Relaxed structures from a DFT study of the reaction O-Hf(NEtMe)3* + N2H4 → O-Hf(NEtMe)2(NHNH2)* + HNEtMe (co-reactant's ligand exchange; following O-H* + Hf(NEtMe)4 → O-Hf(NEtMe)3* + HNEtMe; the grafted Hf is bonded to one O and one OH of the surface) on α-cristobalite SiO2(101) with 4.9 single silanols per nm²

They can include metastable forms and reference structures, such as a clean host or a free molecule. Learned potentials proposed many of the starting structures, and made any amorphous part.

A slab (C9H43HfN5O64Si32), relaxed in r2SCAN+rVV10 with the first 40 atoms held:
154
Lattice="12.8567 0 0 -2.0524 12.6918 0 0 0 27.5" pbc="T T F"
H 7.08 2.814 6
H 3.353 5.987 6
H -0.375 9.16 6
H 8.755 12.333 6
H 1.73 0.184 6.474
H 10.859 3.357 6.474
H 7.132 6.53 6.474
H 3.405 9.703 6.474
O 5.86 1.102 7.332
O 2.133 4.275 7.332
O 11.262 7.448 7.332
O 7.535 10.621 7.332
Si 6.589 2.542 7.355
Si 2.862 5.715 7.355
Si -0.866 8.888 7.355
Si 8.264 12.061 7.355
Si 2.254 0.295 7.843
O 9.267 0.518 7.773
Si 11.383 3.467 7.843
O 5.539 3.691 7.773
Si 7.656 6.64 7.843
O 1.812 6.864 7.773
Si 3.929 9.813 7.843
O 10.941 10.037 7.773
O 0 2.816 7.898
O 9.129 5.989 7.898
O 5.402 9.162 7.898
O 1.675 12.335 7.898
Si 5.232 0.017 8.345
O 2.383 1.84 8.29
Si 1.505 3.19 8.345
O 11.512 5.013 8.29
Si 10.634 6.363 8.345
O 7.785 8.186 8.29
Si 6.907 9.536 8.345
O 4.058 11.358 8.29
O 7.806 2.577 8.414
O 4.078 5.75 8.414
O 0.351 8.923 8.414
O 9.481 12.096 8.414
Si 5.378 4.891 8.848
Si 1.647 8.063 8.846
Si 9.106 1.719 8.857
O 10.406 2.676 8.863
O 6.678 5.852 8.864
O 2.955 9.013 8.866
Si 10.786 11.24 8.85
O -0.776 12.201 8.862
O 5.224 0.707 9.796
O 1.534 3.824 9.827
O 10.66 7.004 9.825
O 6.895 10.156 9.844
O 5.199 4.305 10.341
O 1.42 7.451 10.322
O 10.631 10.658 10.349
O 8.94 1.149 10.364
Si 4.577 0.449 11.25
O 9.213 5.329 11.234
O 1.79 11.697 11.207
O 0.064 2.176 11.251
Si 0.873 3.581 11.273
Si 10.001 6.742 11.266
Si 6.269 9.959 11.319
O 5.484 8.543 11.363
O 3.546 1.631 11.633
O -0.144 4.797 11.597
O 8.976 7.944 11.615
O 5.27 11.156 11.707
Si 1.928 7.671 11.839
Si 9.414 1.354 11.903
Si 5.672 4.513 11.873
Si -1.709 10.877 11.872
O 3.389 6.998 12.036
O 7.145 3.906 12.128
O -0.243 10.274 12.133
O 10.885 0.741 12.171
O 5.792 6.082 12.247
O 2.104 9.231 12.175
O -1.631 12.444 12.249
O 5.792 0.525 12.306
O 9.531 2.923 12.28
Si 12.438 1.121 12.387
O 2.011 3.592 12.415
Si 8.687 4.293 12.373
O 11.155 6.765 12.398
Si 4.908 7.422 12.366
O 7.477 9.96 12.411
Si 1.327 10.645 12.366
Si -0.372 5.911 12.748
Si 8.814 9.098 12.732
Si 3.347 2.747 12.804
O 4.619 3.759 12.829
O 0.89 6.921 12.835
O 10.075 10.096 12.808
Si 4.99 12.325 12.814
O 8.378 0.575 12.868
O 8.887 5.002 13.833
O 1.705 11.265 13.777
O -0.182 1.778 13.862
O 5.059 8.05 13.874
H 0.721 1.724 14.209
H 6.21 1.85 14.205
O 3.063 2.106 14.245
H 9.789 4.977 14.179
O -0.702 5.189 14.171
O 8.579 8.436 14.208
H -0.324 4.315 14.319
H 8.625 7.474 14.264
O 4.622 11.745 14.257
H 4.552 7.616 14.566
H 6.609 9.43 14.649
H 7.593 11.712 14.736
H 3.796 1.72 14.85
H 2.76 8.756 14.911
H 5.603 10.833 14.854
H -0.082 12.606 14.923
H -0.98 10.275 15.084
H 10.618 11.514 15.187
C 6.135 1.959 15.284
N 6.415 10.216 15.277
Hf 2.712 11.765 15.433
H 5.956 3.023 15.477
H 8.38 10.476 15.472
N 7.552 11.063 15.519
H 7.108 1.7 15.724
C -1.371 11.089 15.7
N 5.047 1.139 15.827
C 2.423 8.542 15.931
C -0.308 12.168 15.899
H 2.3 7.461 16.031
H 1.441 9.005 16.049
H 6.077 9.854 16.166
H 1.317 0.288 16.515
N 0.933 11.695 16.494
H -1.713 10.67 16.648
H 4.146 3.597 16.71
N 3.666 10.494 16.752
H 2.812 2.465 16.929
H 4.349 8.509 16.926
C 3.402 9.091 16.959
C 4.759 1.568 17.21
C 3.797 2.747 17.302
H 4.729 12.115 17.569
H 5.708 1.829 17.703
H 4.335 0.734 17.774
C 4.494 11.067 17.787
H 5.463 10.546 17.906
C 0.745 11.302 17.872
H 3.002 8.914 17.973
H 0.083 10.431 17.986
H 3.693 3.076 18.339
H 1.701 11.04 18.329
H 0.3 12.115 18.471
H 4.016 11.032 18.78

A slab (C9H43HfN5O64Si32), relaxed in r2SCAN+rVV10 with the first 40 atoms held:
154
Lattice="12.8567 0 0 -2.0524 12.6918 0 0 0 27.5" pbc="T T F"
H 7.08 2.814 6
H 3.353 5.987 6
H -0.375 9.16 6
H 8.755 12.333 6
H 1.73 0.184 6.474
H 10.859 3.357 6.474
H 7.132 6.53 6.474
H 3.405 9.703 6.474
O 5.86 1.102 7.332
O 2.133 4.275 7.332
O 11.262 7.448 7.332
O 7.535 10.621 7.332
Si 6.589 2.542 7.355
Si 2.862 5.715 7.355
Si -0.866 8.888 7.355
Si 8.264 12.061 7.355
Si 2.254 0.295 7.843
O 9.267 0.518 7.773
Si 11.383 3.467 7.843
O 5.539 3.691 7.773
Si 7.656 6.64 7.843
O 1.812 6.864 7.773
Si 3.929 9.813 7.843
O 10.941 10.037 7.773
O 0 2.816 7.898
O 9.129 5.989 7.898
O 5.402 9.162 7.898
O 1.675 12.335 7.898
Si 5.232 0.017 8.345
O 2.383 1.84 8.29
Si 1.505 3.19 8.345
O 11.512 5.013 8.29
Si 10.634 6.363 8.345
O 7.785 8.186 8.29
Si 6.907 9.536 8.345
O 4.058 11.358 8.29
O 7.806 2.577 8.414
O 4.078 5.75 8.414
O 0.351 8.923 8.414
O 9.481 12.096 8.414
Si 5.378 4.891 8.848
Si 1.647 8.063 8.846
Si 9.106 1.719 8.857
O 10.406 2.676 8.863
O 6.678 5.852 8.864
O 2.955 9.013 8.866
Si 10.786 11.24 8.85
O -0.776 12.201 8.862
O 5.223 0.707 9.796
O 1.535 3.823 9.827
O 10.66 7.003 9.825
O 6.896 10.155 9.844
O 5.198 4.306 10.341
O 1.419 7.451 10.322
O 10.631 10.659 10.35
O 8.938 1.149 10.364
O 0.069 2.17 11.248
O 9.216 5.325 11.235
O 1.795 11.693 11.205
Si 4.58 0.445 11.25
Si 0.875 3.577 11.273
Si 10.003 6.739 11.267
Si 6.271 9.957 11.319
O 5.488 8.539 11.36
O 3.547 1.625 11.637
O -0.143 4.791 11.599
O 8.976 7.939 11.618
O 5.27 11.153 11.706
Si 1.93 7.668 11.839
Si 9.414 1.351 11.902
Si 5.673 4.511 11.873
Si -1.708 10.875 11.872
O 3.391 6.995 12.031
O 7.147 3.904 12.124
O -0.24 10.272 12.13
O 10.886 0.737 12.165
O 5.794 6.08 12.249
O 2.105 9.227 12.178
O 5.795 0.523 12.306
O 9.532 2.919 12.282
O -1.631 12.441 12.254
Si 12.439 1.118 12.385
O 2.013 3.587 12.416
Si 8.688 4.29 12.373
O 11.158 6.761 12.398
Si 4.91 7.421 12.365
O 7.479 9.958 12.41
Si 1.329 10.643 12.366
Si -0.369 5.906 12.749
Si 8.815 9.096 12.733
Si 3.349 2.744 12.805
O 4.62 3.756 12.828
O 0.894 6.916 12.834
O 10.078 10.091 12.807
Si 4.992 12.322 12.815
O 8.38 0.57 12.868
O 8.885 4.998 13.833
O 1.706 11.265 13.776
O -0.187 1.78 13.859
O 5.057 8.051 13.871
H 0.714 1.721 14.212
H 6.205 1.857 14.204
O 3.066 2.107 14.249
H 9.787 4.974 14.181
O -0.699 5.186 14.173
O 8.579 8.436 14.21
H -0.326 4.309 14.317
H 8.623 7.475 14.267
O 4.624 11.741 14.257
H 4.549 7.619 14.563
H 6.615 9.428 14.651
H 7.594 11.711 14.739
H 3.796 1.719 14.852
H 2.744 8.76 14.916
H 5.605 10.829 14.854
H -0.09 12.6 14.916
H -0.965 10.263 15.069
H 10.618 11.485 15.18
C 6.133 1.964 15.284
N 6.418 10.214 15.278
Hf 2.713 11.762 15.433
H 5.94 3.027 15.478
H 8.382 10.478 15.479
N 7.552 11.063 15.523
H 7.112 1.719 15.719
C -1.365 11.069 15.689
N 5.059 1.13 15.83
C 2.409 8.547 15.937
C -0.315 12.16 15.891
H 2.281 7.467 16.036
H 1.429 9.015 16.057
H 6.079 9.852 16.166
H 1.299 0.275 16.506
N 0.929 11.7 16.49
H -1.7 10.641 16.636
H 4.052 3.531 16.735
N 3.666 10.492 16.755
H 4.336 8.504 16.928
H 2.783 2.329 16.973
C 3.393 9.091 16.963
C 4.779 1.541 17.22
C 3.757 2.665 17.332
H 4.755 12.1 17.566
H 5.723 1.85 17.692
H 4.414 0.686 17.796
C 4.503 11.057 17.788
H 5.463 10.52 17.908
C 0.745 11.323 17.873
H 2.994 8.915 17.977
H 0.075 10.459 17.998
H 1.7 11.056 18.328
H 3.651 2.987 18.371
H 0.31 12.146 18.466
H 4.025 11.033 18.781

A slab (C9H43HfN5O64Si32), relaxed in r2SCAN+rVV10 with the first 40 atoms held:
154
Lattice="12.8567 0 0 -2.0524 12.6918 0 0 0 27.5" pbc="T T F"
H 7.08 2.814 6
H 3.353 5.987 6
H -0.375 9.16 6
H 8.755 12.333 6
H 1.73 0.184 6.474
H 10.859 3.357 6.474
H 7.132 6.53 6.474
H 3.405 9.703 6.474
O 5.86 1.102 7.332
O 2.133 4.275 7.332
O 11.262 7.448 7.332
O 7.535 10.621 7.332
Si 6.589 2.542 7.355
Si 2.862 5.715 7.355
Si -0.866 8.888 7.355
Si 8.264 12.061 7.355
Si 2.254 0.295 7.843
O 9.267 0.518 7.773
Si 11.383 3.467 7.843
O 5.539 3.691 7.773
Si 7.656 6.64 7.843
O 1.812 6.864 7.773
Si 3.929 9.813 7.843
O 10.941 10.037 7.773
O 0 2.816 7.898
O 9.129 5.989 7.898
O 5.402 9.162 7.898
O 1.675 12.335 7.898
Si 5.232 0.017 8.345
O 2.383 1.84 8.29
Si 1.505 3.19 8.345
O 11.512 5.013 8.29
Si 10.634 6.363 8.345
O 7.785 8.186 8.29
Si 6.907 9.536 8.345
O 4.058 11.358 8.29
O 7.806 2.577 8.414
O 4.078 5.75 8.414
O 0.351 8.923 8.414
O 9.481 12.096 8.414
Si 9.101 1.723 8.834
Si 5.381 4.891 8.849
O 10.409 2.67 8.867
O 6.679 5.853 8.862
Si 1.65 8.062 8.852
O 2.952 9.019 8.863
Si 10.785 11.239 8.859
O -0.777 12.201 8.861
O 5.234 0.682 9.814
O 10.669 7.014 9.821
O 6.908 10.181 9.829
O 1.512 3.771 9.852
O 8.843 1.132 10.309
O 5.229 4.294 10.339
O 1.467 7.448 10.333
O 10.643 10.675 10.37
O 9.269 5.318 11.234
O 1.721 11.729 11.222
Si 4.556 0.45 11.259
Si 0.91 3.582 11.336
Si 10.025 6.747 11.269
O 5.493 8.53 11.286
Si 6.27 9.943 11.289
O 0.102 2.185 11.439
O 3.584 1.674 11.643
O -0.096 4.815 11.632
O 8.977 7.926 11.623
O 5.262 11.142 11.679
Si 9.414 1.33 11.8
O 10.85 0.61 11.92
Si 5.736 4.524 11.86
Si 1.973 7.695 11.854
Si -1.73 10.871 11.91
O 7.208 3.9 12.111
O 3.436 7.053 12.099
O 2.108 9.267 12.15
O 9.602 2.884 12.187
O 5.86 6.098 12.192
O -0.26 10.279 12.191
Si 8.76 4.254 12.35
O -1.683 12.424 12.344
O 5.749 0.449 12.359
Si 12.326 1.073 12.425
O 2.084 3.641 12.443
O 11.182 6.788 12.397
Si 4.976 7.437 12.374
O 7.47 9.965 12.385
Si 1.311 10.658 12.386
Si 8.779 9.079 12.736
Si 5.029 12.335 12.744
O 8.372 0.613 12.806
Si 3.413 2.787 12.827
O 4.697 3.781 12.835
Si -0.337 5.947 12.761
O 0.921 6.958 12.844
O 10.059 10.054 12.825
O 9 4.885 13.834
O 1.738 11.267 13.794
O 12.227 1.674 13.926
O 5.148 8.028 13.877
H 9.92 4.89 14.134
H 7.834 11.567 14.051
H 6.29 1.854 14.231
O -0.692 5.252 14.195
H 6.053 8.131 14.195
O 8.42 8.427 14.192
O 3.185 2.142 14.271
O 4.767 11.784 14.265
H -0.205 4.456 14.432
H 8.828 7.583 14.409
H 11.557 1.231 14.488
H 5.622 11.668 14.757
H 3.915 1.794 14.865
H 2.721 8.801 14.858
H 1.919 0.06 14.978
N 7.525 11.666 15.013
H -0.894 10.342 15.085
H 10.644 11.506 15.083
C 6.248 1.952 15.314
H 6.074 3.015 15.523
H 7.812 10.819 15.495
Hf 2.61 11.812 15.507
N 10.28 0.12 15.559
H 7.244 1.7 15.716
C -1.365 11.138 15.667
N 5.195 1.121 15.887
C 2.43 8.606 15.894
C -0.368 12.266 15.928
H 2.312 7.527 15.999
H 9.607 0.647 16.105
H 1.459 9.073 16.081
H 8.947 12.492 16.201
H 1.206 0.352 16.548
H 4.443 8.627 16.641
H 11.11 10.698 16.592
N 0.867 11.822 16.563
N 3.656 10.568 16.728
H 4.13 3.49 16.824
C 3.487 9.134 16.849
H 2.912 2.235 17.054
C 4.935 1.525 17.282
H 5.701 10.581 17.273
C 3.872 2.608 17.414
H 4.874 12.145 17.401
C 4.746 11.065 17.536
H 5.879 1.868 17.731
H 4.621 0.657 17.872
H 3.218 8.872 17.887
C 0.673 11.438 17.944
H -0.032 10.602 18.058
H 1.621 11.123 18.384
H 3.759 2.915 18.457
H 0.28 12.276 18.543
H 4.582 10.887 18.61

A slab (C9H43HfN5O64Si32), relaxed in r2SCAN+rVV10 with the first 40 atoms held:
154
Lattice="12.8567 0 0 -2.0524 12.6918 0 0 0 27.5" pbc="T T F"
H 7.08 2.814 6
H 3.353 5.987 6
H -0.375 9.16 6
H 8.755 12.333 6
H 1.73 0.184 6.474
H 10.859 3.357 6.474
H 7.132 6.53 6.474
H 3.405 9.703 6.474
O 5.86 1.102 7.332
O 2.133 4.275 7.332
O 11.262 7.448 7.332
O 7.535 10.621 7.332
Si 6.589 2.542 7.355
Si 2.862 5.715 7.355
Si -0.866 8.888 7.355
Si 8.264 12.061 7.355
Si 2.254 0.294 7.843
O 9.266 0.518 7.774
Si 11.383 3.467 7.843
O 5.539 3.691 7.774
Si 7.656 6.64 7.843
O 1.812 6.864 7.774
Si 3.929 9.813 7.843
O 10.942 10.037 7.774
O 0 2.816 7.898
O 9.129 5.989 7.898
O 5.402 9.162 7.898
O 1.675 12.335 7.898
Si 5.232 0.017 8.345
O 2.383 1.84 8.29
Si 1.505 3.19 8.345
O 11.512 5.013 8.29
Si 10.634 6.363 8.345
O 7.785 8.186 8.29
Si 6.907 9.536 8.345
O 4.058 11.358 8.29
O 7.806 2.577 8.414
O 4.078 5.75 8.414
O 0.351 8.923 8.414
O 9.48 12.096 8.414
Si 1.644 8.062 8.847
Si 9.107 1.721 8.854
O 10.408 2.675 8.864
Si 5.378 4.893 8.852
O 6.68 5.85 8.863
O 2.953 9.013 8.865
Si 10.787 11.239 8.851
O -0.776 12.202 8.863
O 5.226 0.688 9.808
O 1.534 3.828 9.824
O 10.675 7.004 9.821
O 6.899 10.146 9.853
O 5.204 4.31 10.347
O 1.383 7.457 10.318
O 8.937 1.153 10.361
O 10.641 10.66 10.352
O 0.083 2.157 11.237
O 9.224 5.323 11.222
O 1.784 11.67 11.218
Si 4.563 0.422 11.252
Si 0.872 3.573 11.267
Si 10.013 6.737 11.258
Si 6.289 9.911 11.332
O 5.495 8.511 11.361
O 3.544 1.609 11.64
O -0.157 4.772 11.602
O 8.986 7.937 11.592
O 5.295 11.121 11.74
Si 1.938 7.642 11.826
Si 9.427 1.366 11.891
Si 5.676 4.524 11.881
O 3.395 6.963 11.928
Si -1.709 10.867 11.88
O 7.152 3.907 12.129
O 10.891 0.741 12.155
O 2.104 9.202 12.185
O -0.245 10.262 12.156
O 5.771 0.474 12.328
O 9.541 2.929 12.28
O 5.795 6.082 12.273
O -1.629 12.434 12.264
Si 12.445 1.116 12.379
O 2.016 3.586 12.405
Si 8.693 4.3 12.367
O 11.165 6.76 12.391
Si 4.878 7.413 12.393
O 7.491 9.918 12.434
Si 1.329 10.611 12.377
Si -0.368 5.899 12.747
Si 8.838 9.058 12.744
Si 3.349 2.746 12.793
O 4.631 3.735 12.824
O 0.907 6.888 12.829
O 10.076 10.087 12.809
Si 5.017 12.333 12.774
O 8.377 0.594 12.854
O -0.187 1.789 13.849
O 8.901 5.013 13.824
O 1.718 11.242 13.789
O 4.794 7.959 13.893
H 9.813 5.016 14.149
H 0.72 1.755 14.19
H 6.188 1.851 14.202
O 3.043 2.104 14.235
O -0.716 5.183 14.171
H 8.614 7.397 14.208
O 8.685 8.359 14.206
H -0.343 4.307 14.318
O 4.641 11.806 14.278
H 5.456 8.515 14.379
H 7.362 10.655 14.551
H 3.767 1.746 14.844
H 5.462 11.444 14.799
H -0.203 12.564 14.822
H 2.801 8.612 15.151
H -1.058 10.245 15.16
H 10.504 11.444 15.178
C 6.112 1.99 15.278
N 6.737 10.727 15.349
H 5.898 3.053 15.439
Hf 2.581 11.813 15.491
N 6.245 9.414 15.632
H 7.095 1.778 15.722
C -1.47 11.09 15.715
C -0.443 12.213 15.828
N 5.057 1.152 15.85
H 1.342 9.206 15.986
C 2.269 8.639 16.105
H 6.958 8.842 16.072
H 7.257 11.121 16.129
H 5.439 9.531 16.24
H 1.153 0.375 16.358
H 1.999 7.612 16.356
N 0.797 11.833 16.493
H 3.967 3.549 16.693
H 11.063 10.732 16.694
N 3.557 10.603 16.855
H 2.743 2.308 16.958
C 4.762 1.596 17.226
C 3.139 9.251 17.191
C 3.703 2.687 17.309
H 4.02 8.605 17.361
H 4.683 12.212 17.615
H 5.697 1.948 17.686
H 4.431 0.748 17.832
C 4.373 11.199 17.893
C 0.594 11.56 17.899
H 5.292 10.617 18.088
H -0.039 10.679 18.075
H 2.596 9.252 18.152
H 3.584 3.028 18.34
H 1.547 11.372 18.397
H 0.113 12.41 18.408
H 3.846 11.266 18.858

A slab (C9H39HfN3O64Si32), relaxed in r2SCAN+rVV10 with the first 40 atoms held:
148
Lattice="12.8567 0 0 -2.0524 12.6918 0 0 0 27.5" pbc="T T F"
H 7.08 2.814 6
H 3.353 5.987 6
H -0.375 9.16 6
H 8.755 12.333 6
H 1.73 0.184 6.474
H 10.859 3.357 6.474
H 7.132 6.53 6.474
H 3.405 9.703 6.474
O 5.86 1.102 7.332
O 2.133 4.275 7.332
O 11.262 7.448 7.332
O 7.535 10.621 7.332
Si 6.589 2.542 7.355
Si 2.862 5.715 7.355
Si -0.866 8.888 7.355
Si 8.264 12.061 7.355
Si 2.254 0.294 7.843
O 9.266 0.518 7.774
Si 11.383 3.467 7.843
O 5.539 3.691 7.774
Si 7.656 6.64 7.843
O 1.812 6.864 7.774
Si 3.929 9.813 7.843
O 10.942 10.037 7.774
O 0 2.816 7.898
O 9.129 5.989 7.898
O 5.402 9.162 7.898
O 1.675 12.335 7.898
Si 5.232 0.017 8.345
O 2.383 1.84 8.29
Si 1.505 3.19 8.345
O 11.512 5.013 8.29
Si 10.634 6.363 8.345
O 7.785 8.186 8.29
Si 6.907 9.536 8.345
O 4.058 11.358 8.29
O 7.806 2.577 8.414
O 4.078 5.75 8.414
O 0.351 8.923 8.414
O 9.48 12.096 8.414
Si 9.107 1.72 8.852
O 10.407 2.676 8.865
Si 5.378 4.892 8.852
O 6.68 5.85 8.863
Si 1.651 8.063 8.851
O 2.952 9.021 8.863
Si 10.781 11.238 8.853
O -0.776 12.196 8.863
O 5.221 0.686 9.812
O 1.525 3.824 9.827
O 10.655 7.002 9.825
O 6.907 10.183 9.827
O 5.2 4.316 10.35
O 1.47 7.454 10.336
O 8.93 1.143 10.353
O 10.593 10.663 10.351
O 9.197 5.338 11.241
O 5.467 8.516 11.246
O 1.714 11.719 11.216
Si 4.541 0.445 11.254
O 0.07 2.168 11.258
Si 0.858 3.586 11.272
Si 9.983 6.754 11.265
Si 6.255 9.927 11.276
O 3.552 1.657 11.641
O -0.162 4.799 11.595
O 8.96 7.958 11.6
O 5.231 11.119 11.66
Si 9.409 1.358 11.886
Si 5.669 4.535 11.885
Si 1.938 7.698 11.867
Si 11.084 10.86 11.884
O 7.136 3.915 12.149
O 3.406 7.084 12.148
O -0.306 10.245 12.123
O 10.873 0.745 12.158
O 5.8 6.103 12.249
O 2.066 9.27 12.18
O 5.748 0.467 12.338
O 9.516 2.922 12.264
O -1.665 12.426 12.27
Si 12.425 1.118 12.393
O 2.001 3.613 12.411
Si 8.682 4.299 12.38
O 11.139 6.775 12.398
Si 4.952 7.468 12.38
O 7.425 9.953 12.392
Si 1.246 10.655 12.364
Si -0.384 5.923 12.741
Si 8.746 9.087 12.742
Si 5.001 12.307 12.725
O 8.345 0.576 12.828
Si 3.336 2.777 12.807
O 4.61 3.781 12.838
O 0.878 6.931 12.824
O 10.021 10.073 12.821
O 8.913 4.978 13.846
O 5.181 8.139 13.849
O 1.577 11.291 13.785
O -0.203 1.786 13.862
H 0.703 1.758 14.203
H 6.108 1.793 14.207
O 3.027 2.128 14.242
H 9.822 4.944 14.175
O -0.719 5.206 14.167
H 6.095 8.133 14.165
O 8.394 8.376 14.167
O 4.604 11.703 14.206
H -0.304 4.355 14.341
H 8.778 7.509 14.335
H 4.979 10.865 14.502
H 2.621 8.683 14.767
H 3.737 1.749 14.867
H -1.088 10.328 15.078
H -0.271 12.684 15.066
C 6.055 1.914 15.287
H 10.447 11.491 15.252
H 5.887 2.982 15.47
Hf 2.438 11.778 15.507
H 7.035 1.654 15.71
C -1.521 11.083 15.739
C 2.302 8.515 15.798
N 4.976 1.107 15.86
H 2.158 7.441 15.926
H 1.335 9.004 15.949
C -0.507 12.188 16.013
H 4.294 8.509 16.604
N 3.555 10.472 16.599
N 0.74 11.721 16.609
H 1.088 0.263 16.661
H 11.014 10.589 16.657
H 3.971 3.498 16.785
C 3.346 9.046 16.765
H 2.725 2.277 17.052
H 5.589 10.486 17.204
C 4.736 1.522 17.259
H 4.771 12.053 17.279
C 3.7 2.63 17.39
C 4.63 10.977 17.431
H 5.69 1.846 17.697
H 3.042 8.829 17.802
H 4.405 0.664 17.854
C 0.584 11.282 17.979
H -0.104 10.432 18.077
H 3.609 2.955 18.429
H 1.547 10.97 18.386
H 4.431 10.818 18.501
H 0.191 12.091 18.615

A slab (C6H34HfN4O64Si32), relaxed in r2SCAN+rVV10 with the first 40 atoms held:
141
Lattice="12.8567 0 0 -2.0524 12.6918 0 0 0 27.5" pbc="T T F"
H 7.08 2.814 6
H 3.353 5.987 6
H -0.375 9.16 6
H 8.755 12.333 6
H 1.73 0.184 6.474
H 10.859 3.357 6.474
H 7.132 6.53 6.474
H 3.405 9.703 6.474
O 5.86 1.102 7.332
O 2.133 4.275 7.332
O 11.262 7.448 7.332
O 7.535 10.621 7.332
Si 6.589 2.542 7.355
Si 2.862 5.715 7.355
Si -0.866 8.888 7.355
Si 8.264 12.061 7.355
Si 2.254 0.295 7.843
O 9.267 0.518 7.773
Si 11.383 3.467 7.843
O 5.539 3.691 7.773
Si 7.656 6.64 7.843
O 1.812 6.864 7.773
Si 3.929 9.813 7.843
O 10.941 10.037 7.773
O 0 2.816 7.898
O 9.129 5.989 7.898
O 5.402 9.162 7.898
O 1.675 12.335 7.898
Si 5.232 0.017 8.345
O 2.383 1.84 8.29
Si 1.505 3.19 8.345
O 11.512 5.013 8.29
Si 10.634 6.363 8.345
O 7.785 8.186 8.29
Si 6.907 9.536 8.345
O 4.058 11.358 8.29
O 7.806 2.577 8.414
O 4.078 5.75 8.414
O 0.351 8.923 8.414
O 9.481 12.096 8.414
Si 9.107 1.719 8.854
O 10.407 2.676 8.865
Si 5.379 4.892 8.852
O 6.68 5.849 8.863
Si 1.65 8.062 8.85
O 2.951 9.021 8.863
Si 10.78 11.238 8.853
O -0.776 12.194 8.863
O 5.209 0.676 9.822
O 1.518 3.839 9.817
O 10.661 7.006 9.823
O 6.93 10.19 9.82
O 1.471 7.442 10.331
O 10.576 10.665 10.349
O 8.934 1.143 10.358
O 5.205 4.32 10.354
O 9.218 5.338 11.242
O 5.476 8.516 11.209
Si 4.561 0.448 11.286
O 0.098 2.166 11.26
Si 0.859 3.598 11.263
Si 9.995 6.76 11.265
Si 6.267 9.927 11.259
O 1.729 11.725 11.268
O -0.178 4.796 11.591
O 8.968 7.96 11.598
O 5.242 11.122 11.623
O 3.575 1.659 11.694
Si 9.419 1.354 11.89
Si 5.684 4.545 11.886
Si 1.948 7.687 11.86
Si 11.083 10.855 11.878
O 7.152 3.926 12.149
O 3.422 7.079 12.13
O -0.31 10.222 12.081
O 10.889 0.751 12.154
O 5.819 6.115 12.242
O 2.072 9.257 12.167
O 9.522 2.918 12.271
O -1.653 12.419 12.267
O 5.785 0.468 12.355
Si 12.444 1.115 12.393
O 2.023 3.665 12.374
Si 8.699 4.302 12.381
O 11.151 6.788 12.397
Si 4.965 7.479 12.353
O 7.427 9.948 12.386
Si 1.235 10.63 12.372
Si -0.38 5.924 12.739
Si 8.75 9.087 12.742
Si 5.027 12.28 12.724
O 8.363 0.564 12.84
Si 3.335 2.821 12.815
O 0.896 6.914 12.822
O 10.024 10.075 12.829
O 4.634 3.792 12.851
O 8.934 4.982 13.846
O 5.201 8.184 13.807
O 1.51 11.199 13.829
O -0.183 1.785 13.861
H 6.114 8.16 14.13
H 0.726 1.778 14.197
H 9.848 4.959 14.163
O -0.725 5.21 14.164
O 8.392 8.37 14.163
O 4.692 11.598 14.189
O 2.964 2.248 14.271
H 8.77 7.5 14.327
H 4.925 10.667 14.314
H -0.298 4.367 14.352
H 5.715 1.406 14.668
H 3.69 1.862 14.854
H 1.93 0.159 15.162
H -1.126 10.574 15.222
N 5.047 1.013 15.322
H 10.505 11.841 15.381
H 3.233 8.141 15.476
Hf 2.441 11.649 15.529
H 1.745 9.069 15.593
C -1.495 11.371 15.871
C 2.673 8.823 16.134
C -0.394 12.397 16.121
N 3.435 10.058 16.327
H 6.758 0.597 16.402
H 5.297 9.058 16.416
N 5.752 0.591 16.526
N 0.814 11.841 16.72
H 1.271 0.523 16.751
H 11.009 10.92 16.8
C 4.73 9.851 16.929
H 5.32 10.769 16.88
H 1.698 7.211 17.187
H 5.506 1.172 17.319
C 2.298 8.092 17.419
H 3.186 7.754 17.955
H 4.669 9.563 17.987
H 1.722 8.739 18.082
C 0.642 11.455 18.104
H -0.074 10.632 18.233
H 1.595 11.128 18.523
H 0.277 12.3 18.708
